Relaxed surfaces of Ti8W2Os (C2/m)

Miller indices refer to the conventional cell with roughly a = 15.0 Å, b = 4.5 Å, c = 5.2 Å, beta = 91.0°. A slab's termination, or an adsorbate's site, needn't be the most stable one. Unless it was free, the lattice is the bulk crystal's, which may come from another functional.

A (311) slab (8 Os, 64 Ti and 16 W atoms, net moment 2.9 μB), relaxed in r2SCAN:
88
Lattice="10.1054 0 0 4.1236 12.5326 0 0 0 26.0099" pbc="T T F"
Ti 10.251 5.038 7.686
Ti 7.161 11.295 7.725
Os 0.029 0.063 7.85
W 2.907 4.29 8.213
W 10.003 10.535 8.215
Ti 6.123 3.207 8.26
Ti 3.162 9.541 8.273
Ti 9.066 2.282 8.508
Ti 6.067 8.575 8.582
Ti 1.977 1.346 8.66
Ti 9.158 7.655 8.686
Ti 5.09 0.376 8.933
Ti 12.227 6.669 8.916
Ti 5.017 5.723 9.171
Ti 12.172 12.017 9.164
Ti 8.083 4.867 9.252
Ti 5.106 11.08 9.412
W 11.109 3.788 9.742
Ti 4.053 2.871 9.804
Ti 11.205 9.142 9.819
W 8.106 10.029 9.756
Os 7.055 1.833 10.152
Os 4.089 8.094 10.156
Ti 7.159 7.067 10.524
Ti 10.146 0.808 10.566
W 10.094 6.174 10.627
W 7.115 12.422 10.665
Ti 3.084 5.074 11.02
Ti 10.193 11.321 11.018
Ti 6.086 4.151 11.183
Ti 13.193 10.397 11.272
Ti 9.004 3.197 11.442
Ti 6.047 9.41 11.506
Ti 2.091 2.284 11.784
Ti 9.22 8.542 11.781
Ti 5.021 1.291 11.951
Ti 12.142 7.569 11.961
Ti 7.994 0.374 12.085
Ti 5.026 6.622 12.095
W 8.104 5.613 12.493
W 5.14 11.857 12.539
Ti 11.024 4.739 12.596
Ti 8.042 10.986 12.631
Os 4.025 3.63 12.999
Os 11.147 9.902 13.011
Ti 7.13 2.546 13.379
Ti 4.147 8.793 13.414
W 10.031 1.675 13.471
W 7.067 7.919 13.517
Ti 3.054 0.626 13.925
Ti 10.145 6.91 13.915
Ti 3.029 5.963 14.049
Ti 10.15 12.241 14.059
Ti 5.951 4.99 14.229
Ti 13.08 11.248 14.226
Ti 9.124 4.122 14.504
Ti 6.167 10.335 14.568
Ti 1.979 3.135 14.738
Ti 9.085 9.381 14.827
Ti 4.978 2.211 14.992
Ti 12.087 8.458 14.99
W 8.056 1.11 15.345
Ti 0.902 0.191 15.444
W 5.077 7.358 15.383
Ti 8.012 6.465 15.486
Os 11.082 5.438 15.854
Os 8.116 11.699 15.858
Ti 3.966 4.39 16.191
Ti 11.118 10.661 16.206
W 7.066 3.503 16.254
W 4.062 9.744 16.267
Ti 10.065 2.452 16.598
Ti 2.999 1.515 16.846
Ti 10.155 7.809 16.839
Ti 7.088 8.665 16.758
Ti 5.958 0.623 17.077
Ti 2.944 6.862 17.094
Ti 6.013 5.877 17.324
Ti 13.195 12.186 17.35
Ti 9.104 4.957 17.428
Ti 6.105 11.25 17.502
Ti 1.904 3.991 17.737
W 5.169 2.997 17.795
W 12.264 9.242 17.797
Ti 9.048 10.325 17.75
Os 0.913 0.936 18.16
Ti 8.01 2.237 18.285
Ti 4.92 8.493 18.324

A (110) slab (6 Os, 48 Ti and 12 W atoms), relaxed in r2SCAN:
66
Lattice="7.8216 0 0 0.123 10.5334 0 0 0 27.3332" pbc="T T F"
Ti 7.804 1.301 7.61
Ti 7.865 6.567 7.61
Ti 1.496 4.201 7.754
Ti 1.558 9.468 7.754
W 2.515 1.871 8.367
W 2.576 7.138 8.367
Ti 4.069 4.85 8.604
Ti 4.131 10.117 8.604
Ti 5.266 2.258 8.937
Ti 5.328 7.525 8.937
Os 6.51 0.049 9.436
Os 6.572 5.316 9.436
Ti 7.814 3.013 9.664
Ti 7.875 8.279 9.664
Ti 1.237 0.441 10.101
Ti 1.299 5.708 10.101
W 2.605 3.373 10.499
W 2.667 8.64 10.499
Ti 3.868 1.139 10.854
Ti 3.929 6.406 10.854
Ti 5.249 3.896 11.265
Ti 5.31 9.162 11.265
Ti 6.526 1.424 11.717
Ti 6.587 6.691 11.717
Ti 0.135 4.163 12.131
Ti 0.196 9.429 12.131
W 1.371 1.935 12.532
W 1.432 7.202 12.532
Ti 2.731 4.855 12.891
Ti 2.792 10.122 12.891
Ti 4.013 2.26 13.288
Ti 4.075 7.527 13.288
Os 5.205 0.031 13.667
Os 5.266 5.297 13.667
Ti 6.457 3.067 14.045
Ti 6.519 8.334 14.045
Ti 7.74 0.472 14.442
Ti 7.802 5.739 14.442
W 1.278 3.393 14.802
W 1.34 8.659 14.802
Ti 2.514 1.165 15.202
Ti 2.576 6.432 15.202
Ti 3.945 3.904 15.616
Ti 4.006 9.171 15.616
Ti 5.222 1.432 16.069
Ti 5.283 6.699 16.069
Ti 6.603 4.189 16.479
Ti 6.664 9.456 16.479
W 0.044 1.955 16.834
W 0.105 7.221 16.834
Ti 1.412 4.887 17.232
Ti 1.473 10.154 17.232
Ti 2.657 2.315 17.669
Ti 2.719 7.582 17.669
Os 3.899 0.012 17.897
Os 3.96 5.279 17.897
Ti 5.204 3.069 18.396
Ti 5.266 8.336 18.396
Ti 6.401 0.478 18.729
Ti 6.463 5.745 18.729
W 0.134 3.457 18.966
W 0.196 8.724 18.966
Ti 1.153 1.127 19.579
Ti 1.214 6.393 19.579
Ti 2.667 4.027 19.724
Ti 2.728 9.294 19.724

A (201) slab (6 Os, 48 Ti and 12 W atoms), relaxed in r2SCAN:
66
Lattice="4.5244 0 0 0 18.4135 0 0 0 27.561" pbc="T T F"
Ti 2.262 1.79 7.429
Ti 0 10.997 7.429
Ti 0 3.421 8.001
Ti 2.262 12.627 8.001
Ti 0 8.301 8.455
Ti 2.262 17.507 8.455
Ti 2.262 4.877 8.807
Ti 0 14.084 8.807
W 0 0.841 9.051
W 2.262 10.048 9.051
Os 0 6.091 9.642
Os 2.262 15.298 9.642
W 2.262 2.191 9.847
W 0 11.397 9.847
Ti 2.262 7.53 10.193
Ti 0 16.736 10.193
Ti 0 3.657 10.616
Ti 2.262 12.864 10.616
Ti 0 8.899 11.206
Ti 2.262 18.106 11.206
Ti 2.262 4.969 11.529
Ti 0 14.176 11.529
Ti 0 1.058 11.639
Ti 2.262 10.265 11.639
Ti 0 6.365 12.178
Ti 2.262 15.572 12.178
Ti 2.262 2.418 12.615
Ti 0 11.624 12.615
Ti 2.262 7.837 13.088
Ti 0 17.044 13.088
W 0 3.936 13.39
W 2.262 13.143 13.39
Os 0 9.196 13.781
Os 2.262 18.403 13.781
W 2.262 5.25 14.171
W 0 14.456 14.171
Ti 0 1.349 14.473
Ti 2.262 10.556 14.473
Ti 0 6.768 14.946
Ti 2.262 15.975 14.946
Ti 2.262 2.821 15.383
Ti 0 12.027 15.383
Ti 2.262 8.128 15.922
Ti 0 17.334 15.922
Ti 0 4.217 16.032
Ti 2.262 13.424 16.032
Ti 2.262 0.287 16.355
Ti 0 9.494 16.355
Ti 2.262 5.529 16.945
Ti 0 14.735 16.945
Ti 0 1.656 17.368
Ti 2.262 10.863 17.368
W 0 6.995 17.714
W 2.262 16.202 17.714
Os 2.262 3.095 17.919
Os 0 12.302 17.919
W 2.262 8.345 18.51
W 0 17.551 18.51
Ti 0 4.309 18.755
Ti 2.262 13.516 18.755
Ti 2.262 0.885 19.106
Ti 0 10.092 19.106
Ti 2.262 5.765 19.56
Ti 0 14.972 19.56
Ti 0 7.396 20.132
Ti 2.262 16.603 20.132

A (10-1) slab (10 Os, 80 Ti and 20 W atoms), relaxed in r2SCAN with the first 40 atoms held:
110
Lattice="4.5244 0 0 0 31.6266 0 0 0 26.8471" pbc="T T F"
Ti 2.262 9.412 11.156
Ti 2.262 25.225 11.156
Ti 0 7.266 11.406
Ti 0 23.079 11.406
Ti 2.262 5.138 11.559
Ti 2.262 20.951 11.559
W 0 2.715 11.91
W 0 18.528 11.91
Ti 2.262 0.7 11.996
Ti 2.262 16.514 11.996
Os 0 14.12 12.357
Os 0 29.933 12.357
Ti 2.262 11.726 12.719
Ti 2.262 27.539 12.719
W 0 9.711 12.805
W 0 25.525 12.805
Ti 2.262 7.288 13.156
Ti 2.262 23.102 13.156
Ti 0 5.16 13.309
Ti 0 20.974 13.309
Ti 0 0.659 13.65
Ti 2.262 3.014 13.559
Ti 0 16.472 13.65
Ti 2.262 18.828 13.559
Ti 2.262 14.326 13.9
Ti 2.262 30.139 13.9
Ti 0 12.198 14.053
Ti 0 28.011 14.053
W 2.262 9.775 14.404
W 2.262 25.588 14.404
Ti 0 7.76 14.49
Ti 0 23.573 14.49
Os 2.262 5.366 14.851
Os 2.262 21.18 14.851
Ti 0 2.973 15.212
Ti 0 18.786 15.212
W 2.262 0.958 15.298
W 2.262 16.771 15.298
Ti 0 14.348 15.649
Ti 0 30.162 15.649
Ti 2.262 13.305 7.601
Ti 2.262 29.118 7.601
Os 0 0.084 7.772
Os 0 15.897 7.772
W 0 11.417 8.103
W 0 27.23 8.103
Ti 2.262 9.073 8.188
Ti 2.262 24.886 8.188
Ti 0 6.836 8.475
Ti 0 22.649 8.475
Ti 0 2.34 8.725
Ti 2.262 4.68 8.657
Ti 0 18.153 8.725
Ti 2.262 20.494 8.657
Ti 2.262 0.238 8.915
Ti 2.262 16.051 8.915
Ti 0 13.884 9.096
Ti 0 29.697 9.096
W 2.262 11.506 9.424
W 2.262 27.319 9.424
Ti 0 9.375 9.547
Ti 0 25.189 9.547
Os 2.262 7.073 9.811
Os 2.262 22.886 9.811
Ti 0 4.718 10.175
Ti 0 20.532 10.175
W 2.262 2.67 10.306
W 2.262 18.483 10.306
Ti 0 0.267 10.641
Ti 0 16.08 10.641
Ti 2.262 13.937 10.877
Ti 2.262 29.751 10.877
Ti 0 11.755 11.025
Ti 0 27.568 11.025
Ti 2.262 12.212 15.794
Ti 2.262 28.026 15.794
Ti 0 10.071 16.026
Ti 0 25.885 16.026
Ti 2.262 7.686 16.176
Ti 2.262 23.5 16.176
Ti 0 5.504 16.41
Ti 0 21.318 16.41
Ti 2.262 3.387 16.571
Ti 2.262 19.2 16.571
W 0 1.016 16.927
W 0 16.83 16.927
Ti 2.262 14.741 17.03
Ti 2.262 30.554 17.03
Os 0 12.41 17.396
Os 0 28.223 17.396
Ti 2.262 10.115 17.63
Ti 2.262 25.928 17.63
W 0 7.984 17.768
W 0 23.797 17.768
Ti 0 3.425 18.217
Ti 2.262 5.611 18.176
Ti 0 19.238 18.217
Ti 2.262 21.425 18.176
Ti 2.262 1.251 18.393
Ti 2.262 17.064 18.393
Ti 0 14.796 18.557
Ti 0 30.609 18.557
Ti 2.262 12.629 18.735
Ti 2.262 28.442 18.735
Ti 0 10.408 19.009
Ti 0 26.221 19.009
W 2.262 8.096 19.079
W 2.262 23.909 19.079
Ti 0 6.289 19.653
Ti 0 22.102 19.653

A (40-3) slab (8 Os, 64 Ti and 16 W atoms, net moment 3.4 μB), relaxed in r2SCAN with the first 33 atoms held:
88
Lattice="4.5244 0 0 -2.2622 24.6929 0 0 0 27.516" pbc="T T F"
Ti 2.262 0.229 12.043
Ti 2.262 4.689 12.057
Ti 0 6.821 12.12
Ti 2.262 8.982 12.088
W 0 2.243 12.161
Ti 0 11.334 12.234
Ti 2.262 13.495 12.203
W 2.262 18.073 12.161
Os 2.262 22.504 12.161
Ti 0 15.627 12.265
Ti 0 20.086 12.279
Ti 2.262 15.962 13.64
Ti 0 0.021 13.685
Ti 2.262 20.421 13.654
Ti 0 22.554 13.717
Ti 2.262 2.374 13.831
Ti 0 4.534 13.799
W 0 9.113 13.758
Os 0 13.544 13.758
W 0 17.975 13.758
Ti 2.262 6.667 13.862
Ti 2.262 11.126 13.876
Ti 0 7.001 15.237
Ti 0 11.461 15.251
Ti 2.262 13.593 15.313
Ti 0 15.754 15.282
W 2.262 0.152 15.355
Os 2.262 4.583 15.355
W 2.262 9.014 15.355
Ti 2.262 18.106 15.428
Ti 0 20.267 15.396
Ti 0 2.165 15.473
Ti 2.262 22.399 15.459
Ti 0 22.171 7.348
Ti 0 13.625 7.521
Ti 0 17.934 7.519
Ti 2.262 15.709 7.578
W 2.262 20.229 7.669
Os 0 0.049 7.778
Ti 2.262 0.084 8.931
Ti 2.262 13.303 8.927
Os 0 15.765 8.933
Ti 2.262 18.069 8.919
Ti 2.262 22.608 8.888
Ti 0 2.196 8.957
W 0 20.207 8.992
Ti 2.262 4.534 9.129
Ti 2.262 8.981 9.093
Ti 0 6.706 9.167
W 0 11.374 9.2
Os 2.262 6.798 10.512
Ti 0 9.122 10.487
Ti 0 13.592 10.461
Ti 2.262 15.761 10.53
Ti 0 17.938 10.512
W 2.262 2.361 10.563
Ti 0 4.417 10.642
W 2.262 11.215 10.568
Ti 2.262 20.294 10.606
Ti 0 22.476 10.663
Ti 2.262 24.63 10.652
Ti 2.262 2.44 16.867
Ti 0 4.562 16.923
Ti 2.262 6.754 16.901
Ti 0 22.643 16.869
W 0 0.045 16.978
Ti 0 9.149 16.99
Ti 2.262 11.321 16.979
W 2.262 15.879 16.953
Ti 0 17.967 17.035
Os 2.262 20.288 17.014
Ti 0 13.488 17.056
W 0 15.694 18.316
Ti 2.262 18.103 18.437
Ti 0 20.363 18.356
Ti 2.262 22.546 18.392
Ti 2.262 0.124 18.457
Ti 0 2.308 18.508
W 0 6.893 18.512
Ti 2.262 9.032 18.573
Os 0 11.331 18.584
Ti 2.262 13.779 18.574
Ti 2.262 4.491 18.691
W 2.262 6.883 19.827
Ti 2.262 11.387 19.938
Ti 0 9.159 19.992
Ti 0 13.505 19.96
Ti 0 5.026 20.225

A (401) slab (4 Os, 32 Ti and 8 W atoms, net moment 6.1 μB), relaxed in r2SCAN with the first 17 atoms held:
44
Lattice="4.5244 0 0 2.2622 12.9982 0 0 0 26.4433" pbc="T T F"
W 4.524 0.654 10.973
Ti 2.262 2.32 11.152
Ti 2.262 5.308 11.584
Ti 4.524 3.894 11.659
Ti 4.524 6.992 12.057
Os 2.262 8.53 12.295
Ti 4.524 10.068 12.533
Ti 2.262 0.167 12.93
Ti 2.262 11.752 13.006
Ti 4.524 1.742 13.438
W 2.262 3.408 13.616
W 4.524 4.959 14.007
Ti 2.262 6.625 14.186
Ti 2.262 9.613 14.618
Ti 4.524 8.2 14.693
Ti 4.524 11.297 15.09
Os 2.262 12.835 15.329
Ti 2.262 6.075 7.531
W 4.524 7.771 7.781
W 2.262 9.162 8.072
Ti 4.524 10.857 8.254
Ti 2.262 12.567 8.51
Ti 2.262 1.089 8.717
Ti 4.524 2.778 9.06
Os 2.262 4.192 9.36
Ti 4.524 5.701 9.455
Ti 2.262 7.389 9.939
Ti 4.524 8.861 9.997
Ti 2.262 10.444 10.395
W 4.524 12.1 10.585
Ti 2.262 1.347 15.651
Ti 4.524 3.029 16.006
Ti 2.262 4.512 15.994
Ti 4.524 6.099 16.457
W 2.262 7.767 16.755
Ti 2.262 10.915 17.005
W 4.524 9.319 17.076
Ti 4.524 0.889 17.638
Ti 4.524 12.262 17.806
Ti 2.262 2.726 18.096
Os 4.524 4.241 18.131
Ti 2.262 5.633 18.545
Ti 4.524 7.252 18.905
Ti 2.262 8.992 18.96

A (62-1) slab (8 Os, 64 Ti and 16 W atoms, net moment 1.1 μB), relaxed in r2SCAN:
88
Lattice="10.1054 0 0 3.1337 11.028 0 0 0 27.4192" pbc="T T F"
Ti 9.139 10.633 7.545
Ti 10.511 8.346 7.655
Ti 3.052 0.324 8.041
Ti 2.159 3.106 8.007
W 11.111 5.667 8.087
Ti 8.256 6.675 8.231
Ti 9.104 3.913 8.44
Os 7.254 9.077 8.376
Ti 3.964 9.992 8.524
W 10.091 1.411 8.679
Ti 5.194 7.466 8.916
Ti 7.087 2.12 8.985
Ti 6.066 4.72 9.051
W 11.234 10.701 9.306
Ti 3.158 5.426 9.535
Ti 12.257 8.112 9.624
Os 4.045 3.026 9.8
Ti 5.027 0.611 9.851
Ti 9.189 8.972 10.01
Ti 11.114 3.908 10.212
W 10.135 6.401 10.208
Ti 2.039 1.33 10.413
Ti 6.143 9.757 10.579
Ti 7.226 7.087 10.686
W 8.104 4.641 10.884
Ti 9.122 2.133 11.021
Ti 3.182 10.495 11.066
Os 4.143 8.068 11.296
Ti 5.044 5.67 11.404
Ti 6.019 2.935 11.503
W 7.039 0.433 11.725
Ti 11.17 9.094 11.936
Ti 2.087 6.362 12.108
Ti 3.07 3.73 12.2
Ti 4.123 1.037 12.354
W 8.236 9.678 12.536
Ti 9.244 7.161 12.691
Ti 10.206 4.424 12.759
Os 1.021 2.041 12.902
Ti 5.056 10.696 13.03
Ti 6.093 7.945 13.137
W 7.09 5.437 13.292
Ti 8.013 3.048 13.475
Ti 9.091 0.356 13.63
Ti 3.137 8.741 13.789
Ti 4.215 6.048 13.945
W 5.137 3.659 14.128
Ti 6.135 1.151 14.282
Ti 10.306 9.428 14.389
Os 11.207 7.055 14.517
Ti 2.984 1.935 14.728
Ti 2.022 4.672 14.66
W 7.126 10.447 14.883
Ti 8.105 8.059 15.066
Ti 9.158 5.366 15.219
Ti 10.141 2.734 15.311
Ti 1.058 0.002 15.483
W 5.189 8.664 15.694
Ti 6.209 6.161 15.916
Ti 7.184 3.426 16.015
Os 8.085 1.028 16.123
Ti 3.106 6.964 16.398
Ti 12.179 9.63 16.353
W 4.124 4.455 16.535
Ti 5.002 2.009 16.733
Ti 9.219 10.367 16.84
Ti 10.189 7.767 17.006
W 2.093 2.696 17.212
Ti 11.219 5.188 17.207
Ti 3.039 0.124 17.409
Os 8.182 6.071 17.619
Ti 7.201 8.485 17.568
Ti 10.076 0.984 17.796
Ti 9.07 3.67 17.884
W 4.128 9.423 18.113
Ti 6.162 4.376 18.369
Ti 5.141 6.976 18.434
Ti 7.033 1.63 18.503
W 12.242 7.685 18.74
Ti 11.398 10.132 18.895
Os 4.974 0.019 19.043
Ti 3.124 5.183 18.979
Ti 3.971 2.421 19.188
W 1.117 3.43 19.332
Ti 10.069 5.991 19.413
Ti 9.176 8.773 19.379
Ti 1.717 0.75 19.764
Ti 6.222 9.491 19.874

A (511) slab (10 Os, 80 Ti and 20 W atoms, net moment 10.6 μB), relaxed in r2SCAN:
110
Lattice="13.1936 0 0 -6.2614 12.033 0 0 0 25.978" pbc="T T F"
Os 13.136 0.089 7.817
Ti 0.29 5.143 7.76
Ti 3.842 11.114 7.785
Ti 10.539 4.47 7.972
Ti 0.848 10.462 7.982
Ti 4.38 2.689 8.183
Ti 7.831 8.799 8.217
W 7.487 3.84 8.334
W -2.238 9.814 8.323
Ti 1.108 2.259 8.482
Ti 4.589 8.312 8.544
Ti 8.151 0.951 8.57
Ti 11.342 1.546 8.632
Ti -1.607 6.944 8.555
Ti 1.586 7.613 8.649
W 8.63 6.056 9.022
W -1.102 12.009 9.035
Ti 5.445 5.297 9.171
Ti -4.327 11.343 9.185
Ti 2.465 4.604 9.276
Ti 5.919 10.627 9.402
Os -0.763 3.863 9.61
Os 2.72 9.862 9.636
Ti 9.256 3.089 9.938
Ti -0.451 9.072 9.956
Ti 6.296 2.336 10.09
Ti -3.42 8.378 10.109
W 3.195 1.627 10.223
W 6.638 7.643 10.225
Ti 3.519 6.849 10.484
Ti 10.061 0.119 10.646
Ti 0.045 0.823 10.559
Ti 0.37 6.141 10.594
Ti -2.646 5.461 10.817
Ti 0.813 11.464 10.822
Ti 7.41 4.746 10.92
Ti -2.296 10.755 10.924
W 4.274 3.939 11.165
W 7.749 9.94 11.216
Ti 1.132 3.228 11.416
Ti 11.362 2.48 11.533
Ti 4.583 9.205 11.461
Ti 1.641 8.467 11.574
Os 8.202 1.678 11.881
Os -1.525 7.691 11.894
Ti 5.004 0.835 12.198
Ti 8.468 6.847 12.196
Ti 2.068 0.18 12.336
Ti 5.517 6.2 12.315
W 2.39 5.48 12.475
W 5.837 11.474 12.528
Ti -0.849 4.614 12.849
Ti 9.324 3.966 12.925
Ti -0.412 9.976 12.938
Ti 2.623 10.626 12.874
Ti 6.26 3.254 13.04
Ti 3.226 2.603 13.104
Ti 6.698 8.615 13.129
Ti -3.475 9.264 13.053
W 0.012 1.756 13.45
W 3.459 7.75 13.503
Ti 10.042 1.017 13.642
Ti 0.331 7.029 13.663
Ti 7.106 0.362 13.78
Ti -2.619 6.383 13.782
Os 7.374 5.539 14.084
Os -2.353 11.552 14.097
Ti 4.208 4.762 14.404
Ti -5.513 10.749 14.445
Ti 1.265 4.025 14.517
Ti 4.717 10.002 14.562
W 11.293 3.289 14.762
W 1.575 9.291 14.813
Ti 8.144 2.474 15.054
Ti -1.562 8.483 15.058
Ti 5.035 1.765 15.156
Ti 8.495 7.768 15.161
Ti 2.049 1.078 15.332
Ti 12.065 0.373 15.419
Ti 5.479 7.088 15.384
Ti 2.33 6.381 15.494
W -0.789 5.587 15.753
W 2.654 11.603 15.755
Ti 9.269 4.852 15.869
Ti -0.447 10.893 15.888
Ti 6.3 4.158 16.022
Ti -3.408 10.14 16.04
Os 3.129 3.368 16.342
Os 6.611 9.367 16.368
Ti -0.07 2.603 16.576
Ti 3.383 8.626 16.702
Ti 10.176 1.887 16.793
Ti 0.404 7.933 16.807
W 6.95 1.221 16.943
W -2.781 7.174 16.956
Ti 4.263 5.617 17.329
Ti -5.493 11.683 17.346
Ti 3.959 0.245 17.408
Ti 1.26 4.917 17.434
Ti 7.455 6.286 17.423
Ti 4.741 10.971 17.496
W -1.639 9.389 17.644
W 8.086 3.416 17.655
Ti -1.983 4.431 17.761
Ti 1.469 10.54 17.795
Ti 5.001 2.767 17.996
Ti 8.503 8.76 18.006
Os 12.168 1.107 18.161
Ti 2.007 2.115 18.193
Ti 5.559 8.087 18.218

A (310) slab (8 Os, 64 Ti and 16 W atoms), relaxed in r2SCAN with the first 32 atoms held:
88
Lattice="10.1054 0 0 0.0952 10.5337 0 0 0 27.7833" pbc="T T F"
Ti 7.132 2.342 11.641
Ti 7.18 7.609 11.641
W 4.007 3.481 11.852
W 4.055 8.748 11.852
Ti 1.101 4.237 12.265
Ti 1.149 9.504 12.265
Os 8.057 0.11 12.497
Os 8.104 5.377 12.497
Ti 4.954 1.25 12.729
Ti 5.002 6.517 12.729
W 2.049 2.005 13.142
W 2.096 7.272 13.142
Ti 9.029 3.145 13.353
Ti 9.076 8.412 13.353
Ti 6.06 4.001 13.709
Ti 6.108 9.268 13.709
Ti 3.104 4.954 14.074
Ti 3.151 10.221 14.074
Ti 10.019 0.56 14.272
Ti 10.067 5.827 14.272
Ti 7.062 1.513 14.637
Ti 7.11 6.78 14.637
Ti 4.094 2.369 14.993
Ti 4.141 7.636 14.993
W 0.968 3.509 15.204
W 1.016 8.776 15.204
Ti 8.168 4.264 15.617
Ti 8.216 9.531 15.617
Os 5.018 0.137 15.849
Os 5.066 5.404 15.849
Ti 1.916 1.277 16.081
Ti 1.963 6.544 16.081
Ti 9.261 4.814 7.56
Ti 9.308 10.081 7.56
Ti 6.099 0.614 7.749
Ti 6.146 5.881 7.749
Ti 2.969 1.34 8.091
Ti 3.017 6.607 8.091
Ti 0.053 2.326 8.367
Ti 0.1 7.593 8.367
W 7.081 3.521 8.642
W 7.129 8.788 8.642
Ti 4.124 4.238 8.754
Ti 4.171 9.505 8.754
Os 0.972 0.077 9.239
Os 1.019 5.344 9.239
Ti 8.015 1.102 9.395
Ti 8.063 6.368 9.395
W 5.047 1.976 9.757
W 5.095 7.242 9.757
Ti 2.04 3.06 10.016
Ti 2.088 8.326 10.016
Ti 9.116 3.943 10.359
Ti 9.164 9.21 10.359
Ti 6.112 4.899 10.679
Ti 6.159 10.166 10.679
Ti 2.976 0.515 10.908
Ti 3.024 5.782 10.908
Ti 10.098 1.482 11.314
Ti 10.145 6.748 11.314
W 9.14 2.05 16.496
W 9.188 7.316 16.496
Ti 5.993 3.183 16.798
Ti 6.04 8.449 16.798
Ti 3.039 4.031 17.086
Ti 3.087 9.298 17.086
Ti 0.078 4.952 17.462
Ti 0.126 10.219 17.462
Ti 6.978 0.691 17.573
Ti 7.025 5.958 17.573
Ti 3.991 1.532 17.979
Ti 4.039 6.798 17.979
Ti 1.045 2.376 18.385
Ti 1.093 7.643 18.385
W 8.149 3.5 18.521
W 8.197 8.767 18.521
Os 2.01 0.015 19.073
Os 2.057 5.281 19.073
Ti 5.197 4.607 19.162
Ti 5.245 9.874 19.162
W 6.11 2.221 19.439
W 6.157 7.488 19.439
Ti 8.868 1.138 19.521
Ti 8.916 6.404 19.521
Ti 3.047 3.068 20.004
Ti 3.094 8.335 20.004
Ti 0.13 4.073 20.24
Ti 0.178 9.34 20.24

A (311) slab (8 Os, 64 Ti and 16 W atoms), relaxed in r2SCAN with the first 36 atoms held:
88
Lattice="10.1054 0 0 4.1236 12.5326 0 0 0 25.596" pbc="T T F"
W 10.084 6.136 10.656
W 7.093 12.403 10.656
Ti 3.104 5.061 11.088
Ti 10.218 11.327 11.088
Ti 6.072 4.147 11.245
Ti 13.187 10.413 11.245
Ti 9.029 3.146 11.446
Ti 6.038 9.412 11.446
Ti 2.066 2.303 11.746
Ti 9.181 8.569 11.746
Ti 5.023 1.302 11.947
Ti 12.137 7.568 11.947
Ti 7.991 0.389 12.105
Ti 5 6.655 12.105
W 8.126 5.579 12.536
W 5.135 11.846 12.536
Ti 11.031 4.72 12.591
Ti 8.04 10.986 12.591
Os 4.028 3.633 13.005
Os 11.143 9.899 13.005
Ti 7.131 2.546 13.419
Ti 4.14 8.812 13.419
W 10.036 1.686 13.474
W 7.045 7.953 13.474
Ti 3.056 0.611 13.905
Ti 10.171 6.877 13.905
Ti 3.034 5.963 14.062
Ti 10.148 12.23 14.062
Ti 5.991 4.962 14.264
Ti 13.105 11.229 14.264
Ti 9.133 4.12 14.564
Ti 6.142 10.386 14.564
Ti 1.984 3.119 14.765
Ti 9.099 9.385 14.765
Ti 4.953 2.205 14.922
Ti 12.067 8.471 14.922
Ti 10.144 5.067 7.718
Ti 7.153 11.333 7.718
Os 10.12 0.077 7.824
Os 7.129 6.343 7.824
W 2.895 4.327 8.21
W 10.009 10.593 8.21
Ti 6.115 3.266 8.264
Ti 13.229 9.532 8.264
Ti 9.055 2.254 8.492
Ti 6.064 8.52 8.492
Ti 1.968 1.357 8.651
Ti 9.082 7.623 8.651
Ti 5.104 0.391 8.955
Ti 12.218 6.657 8.955
Ti 5.045 5.75 9.172
Ti 12.16 12.017 9.172
Ti 8.078 4.812 9.358
Ti 5.088 11.079 9.358
W 11.107 3.793 9.733
W 8.116 10.06 9.733
Ti 4.051 2.888 9.794
Ti 11.166 9.155 9.794
Os 7.054 1.839 10.153
Os 4.063 8.105 10.153
Ti 10.143 0.771 10.563
Ti 7.152 7.037 10.563
W 8.076 1.098 15.382
W 5.085 7.364 15.382
Ti 0.898 0.217 15.477
Ti 8.013 6.484 15.477
Os 11.096 5.448 15.853
Os 8.105 11.715 15.853
Ti 3.981 4.38 16.174
Ti 11.095 10.646 16.174
W 7.05 3.499 16.262
W 4.059 9.765 16.262
Ti 10.074 2.438 16.71
Ti 7.083 8.704 16.71
Ti 3.052 1.555 16.817
Ti 10.166 7.822 16.817
Ti 5.949 0.62 17.065
Ti 2.958 6.887 17.065
Ti 5.991 5.881 17.317
Ti 13.106 12.147 17.317
Ti 9.109 4.957 17.421
Ti 6.118 11.223 17.421
Ti 1.928 4.059 17.748
Ti 9.042 10.325 17.748
W 5.14 2.987 17.793
W 12.254 9.254 17.793
Ti 7.934 2.238 18.304
Ti 4.943 8.505 18.304
